Relaxed surfaces of BiMg2AsO6 (Cmcm)

Miller indices refer to the conventional cell with roughly a = 8.0 Å, b = 12.5 Å, c = 5.5 Å. A slab's termination, or an adsorbate's site, needn't be the most stable one. Unless it was free, the lattice is the bulk crystal's, which may come from another functional.

A (100) slab (4 As, 4 Bi, 8 Mg and 24 O atoms), relaxed in r2SCAN with the first 28 atoms held:
40
Lattice="5.3994 0 0 0 12.2763 0 0 0 23.2193" pbc="T T F"
O 2.728 1.442 9.636
O 5.372 1.442 9.636
As 1.35 2.433 9.636
Bi 4.05 4.996 9.636
Bi 1.35 7.281 9.636
As 4.05 9.843 9.636
O 0.028 10.834 9.636
O 2.672 10.834 9.636
O 1.35 3.35 11.025
O 0 6.138 10.974
O 2.7 6.138 10.974
O 4.05 8.926 11.025
Mg 4.05 1.128 11.177
Mg 1.35 11.148 11.177
Mg 1.35 5.01 12.042
Mg 4.05 7.266 12.042
O 0 0 12.245
O 2.7 0 12.245
O 4.05 2.788 12.194
O 1.35 9.488 12.194
Bi 1.35 1.142 13.583
As 4.05 3.705 13.583
O 0.028 4.696 13.583
O 2.672 4.696 13.583
O 2.728 7.581 13.583
O 5.372 7.581 13.583
As 1.35 8.571 13.583
Bi 4.05 11.134 13.583
Mg 1.35 4.991 7.436
Mg 4.05 7.285 7.436
O 0 6.138 8.087
O 2.7 6.138 8.087
O 1.35 3.397 8.23
O 4.05 8.879 8.23
O 4.05 2.741 14.989
O 1.35 9.535 14.989
O 0 0 15.132
O 2.7 0 15.132
Mg 4.05 1.147 15.784
Mg 1.35 11.129 15.784

A (100) slab (4 As, 4 Bi, 8 Mg and 24 O atoms), relaxed in r2SCAN with the first 26 atoms held:
40
Lattice="5.3994 0 0 0 12.2763 0 0 0 23.2193" pbc="T T F"
Mg 1.35 4.991 6.186
Mg 4.05 7.285 6.186
O 0 6.138 6.837
O 2.7 6.138 6.837
O 1.35 3.397 6.98
O 4.05 8.879 6.98
O 2.728 1.442 8.386
O 5.372 1.442 8.386
As 1.35 2.433 8.386
Bi 4.05 4.996 8.386
Bi 1.35 7.281 8.386
As 4.05 9.843 8.386
O 0.028 10.834 8.386
O 2.672 10.834 8.386
O 0 6.138 9.724
O 2.7 6.138 9.724
O 1.35 3.35 9.775
O 4.05 8.926 9.775
Mg 4.05 1.128 9.927
Mg 1.35 11.148 9.927
Mg 1.35 5.01 10.792
Mg 4.05 7.266 10.792
O 4.05 2.788 10.944
O 1.35 9.488 10.944
O 0 0 10.995
O 2.7 0 10.995
Bi 1.35 1.294 12.093
Bi 4.05 10.982 12.093
O 0.051 4.708 12.214
O 2.649 4.708 12.214
O 2.751 7.568 12.214
O 5.348 7.568 12.214
As 4.05 3.858 12.275
As 1.35 8.418 12.275
O 0 0 13.647
O 2.7 0 13.647
O 4.05 2.919 13.711
O 1.35 9.357 13.711
Mg 4.05 1.181 14.199
Mg 1.35 11.095 14.199

A (100) slab with OH added as an adsorbate (4 As, 4 Bi, 1 H, 8 Mg and 25 O atoms), relaxed in r2SCAN with the first 26 atoms held:
42
Lattice="5.3994 0 0 0 12.2763 0 0 0 23.2193" pbc="T T F"
Mg 1.35 4.991 6.186
Mg 4.05 7.285 6.186
O 0 6.138 6.837
O 2.7 6.138 6.837
O 1.35 3.397 6.98
O 4.05 8.879 6.98
O 2.728 1.442 8.386
O 5.372 1.442 8.386
As 1.35 2.433 8.386
Bi 4.05 4.996 8.386
Bi 1.35 7.281 8.386
As 4.05 9.843 8.386
O 0.028 10.834 8.386
O 2.672 10.834 8.386
O 0 6.138 9.724
O 2.7 6.138 9.724
O 1.35 3.35 9.775
O 4.05 8.926 9.775
Mg 4.05 1.128 9.927
Mg 1.35 11.148 9.927
Mg 1.35 5.01 10.792
Mg 4.05 7.266 10.792
O 4.05 2.788 10.944
O 1.35 9.488 10.944
O 0 0 10.995
O 2.7 0 10.995
Bi 1.335 1.189 12.235
O 2.692 4.717 12.23
O 2.707 7.559 12.23
Bi 4.065 11.088 12.235
As 4.042 3.742 12.341
O 0.031 4.668 12.266
O 5.368 7.608 12.266
As 1.358 8.535 12.341
O 2.7 0 13.442
O 3.981 2.72 13.695
O 1.418 9.557 13.695
O 0 0 13.782
Mg 3.88 1.008 14.592
Mg 1.519 11.269 14.592
O 2.7 0 15.93
H 2.7 0 16.887

A (100) slab (4 As, 4 Bi, 8 Mg and 24 O atoms), relaxed in r2SCAN with the first 26 atoms held:
40
Lattice="5.3994 0 0 0 12.2763 0 0 0 23.2193" pbc="T T F"
Mg 1.35 4.991 6.186
Mg 4.05 7.285 6.186
O 0 6.138 6.837
O 2.7 6.138 6.837
O 1.35 3.397 6.98
O 4.05 8.879 6.98
O 2.728 1.442 8.386
O 5.372 1.442 8.386
As 1.35 2.433 8.386
Bi 4.05 4.996 8.386
Bi 1.35 7.281 8.386
As 4.05 9.843 8.386
O 0.028 10.834 8.386
O 2.672 10.834 8.386
O 0 6.138 9.724
O 2.7 6.138 9.724
O 1.35 3.35 9.775
O 4.05 8.926 9.775
Mg 4.05 1.128 9.927
Mg 1.35 11.148 9.927
Mg 1.35 5.01 10.792
Mg 4.05 7.266 10.792
O 4.05 2.788 10.944
O 1.35 9.488 10.944
O 0 0 10.995
O 2.7 0 10.995
O 3.56 5.242 11.91
O 1.84 7.035 11.91
Bi 1.372 1.303 12.099
Bi 4.028 10.974 12.099
As 4.341 3.83 12.251
As 1.059 8.447 12.251
O 0.616 4.001 12.37
O 4.784 8.276 12.37
O 3.799 2.997 13.648
O 1.6 9.279 13.648
O 0 0 13.691
O 2.7 0 13.675
Mg 4.042 1.232 14.144
Mg 1.358 11.044 14.144

A (100) slab (4 As, 4 Bi, 8 Mg and 24 O atoms), relaxed in HSE06+D4 with the first 26 atoms held:
40
Lattice="5.3994 0 0 0 12.2763 0 0 0 23.2193" pbc="T T F"
Mg 1.35 4.991 6.186
Mg 4.05 7.285 6.186
O 0 6.138 6.837
O 2.7 6.138 6.837
O 1.35 3.397 6.98
O 4.05 8.879 6.98
O 2.728 1.442 8.386
O 5.372 1.442 8.386
As 1.35 2.433 8.386
Bi 4.05 4.996 8.386
Bi 1.35 7.281 8.386
As 4.05 9.843 8.386
O 0.028 10.834 8.386
O 2.672 10.834 8.386
O 0 6.138 9.724
O 2.7 6.138 9.724
O 1.35 3.35 9.775
O 4.05 8.926 9.775
Mg 4.05 1.128 9.927
Mg 1.35 11.148 9.927
Mg 1.35 5.01 10.792
Mg 4.05 7.266 10.792
O 4.05 2.788 10.944
O 1.35 9.488 10.944
O 0 0 10.995
O 2.7 0 10.995
O 3.56 5.228 11.886
O 1.84 7.048 11.886
Bi 1.369 1.29 12.079
Bi 4.03 10.987 12.079
As 4.346 3.829 12.239
As 1.053 8.448 12.239
O 0.613 4.013 12.353
O 4.787 8.263 12.353
O 2.7 0 13.637
O 3.814 2.989 13.629
O 1.585 9.287 13.629
O 0 0 13.652
Mg 4.042 1.225 14.106
Mg 1.357 11.051 14.106

A (100) slab with OH added as an adsorbate (4 As, 4 Bi, 1 H, 8 Mg and 25 O atoms), relaxed in HSE06+D4 with the first 26 atoms held:
42
Lattice="5.3994 0 0 0 12.2763 0 0 0 23.2193" pbc="T T F"
Mg 1.35 4.991 6.186
Mg 4.05 7.285 6.186
O 0 6.138 6.837
O 2.7 6.138 6.837
O 1.35 3.397 6.98
O 4.05 8.879 6.98
O 2.728 1.442 8.386
O 5.372 1.442 8.386
As 1.35 2.433 8.386
Bi 4.05 4.996 8.386
Bi 1.35 7.281 8.386
As 4.05 9.843 8.386
O 0.028 10.834 8.386
O 2.672 10.834 8.386
O 0 6.138 9.724
O 2.7 6.138 9.724
O 1.35 3.35 9.775
O 4.05 8.926 9.775
Mg 4.05 1.128 9.927
Mg 1.35 11.148 9.927
Mg 1.35 5.01 10.792
Mg 4.05 7.266 10.792
O 4.05 2.788 10.944
O 1.35 9.488 10.944
O 0 0 10.995
O 2.7 0 10.995
Bi 1.334 1.178 12.218
O 0.022 4.669 12.25
O 2.691 4.707 12.221
O 2.708 7.57 12.221
O 5.377 7.607 12.25
Bi 4.065 11.098 12.218
As 4.041 3.737 12.331
As 1.358 8.539 12.331
O 2.7 0 13.417
O 0 0 13.746
O 3.988 2.72 13.68
O 1.411 9.556 13.68
Mg 3.882 1.007 14.561
Mg 1.518 11.269 14.561
O 2.7 0 15.893
H 2.7 0 16.847
